Relaxed surfaces of Sc3Bi2Te (P63/mmc)

Miller indices refer to the conventional cell with roughly a = 4.2 Å, c = 20.7 Å. A slab's termination, or an adsorbate's site, needn't be the most stable one. Unless it was free, the lattice is the bulk crystal's, which may come from another functional.

A (10-10) slab (12 Bi, 18 Sc and 6 Te atoms), relaxed in r2SCAN:
36
Lattice="4.231 0 0 0 20.6556 0 0 0 29.5566" pbc="T T F"
Te 0 15.492 7.723
Sc 2.115 13.826 9.039
Sc 2.115 17.158 9.039
Bi 0 11.956 9.824
Bi 0 19.027 9.824
Sc 2.115 10.423 11.259
Sc 2.115 20.561 11.259
Te 2.115 15.492 11.382
Bi 0 1.816 12.116
Bi 0 8.512 12.116
Sc 0 13.689 12.439
Sc 0 17.295 12.439
Sc 2.115 3.241 13.544
Sc 2.115 7.087 13.544
Bi 2.115 12.037 13.621
Bi 2.115 18.946 13.621
Te 0 5.164 14.594
Sc 0 0 14.778
Sc 0 10.328 14.778
Te 0 15.492 14.963
Bi 2.115 1.709 15.936
Bi 2.115 8.619 15.936
Sc 2.115 13.569 16.012
Sc 2.115 17.414 16.012
Sc 0 3.361 17.118
Sc 0 6.967 17.118
Bi 0 12.144 17.441
Bi 0 18.84 17.441
Te 2.115 5.164 18.175
Sc 2.115 0.095 18.298
Sc 2.115 10.233 18.298
Bi 0 1.629 19.733
Bi 0 8.699 19.733
Sc 2.115 3.498 20.518
Sc 2.115 6.83 20.518
Te 0 5.164 21.833
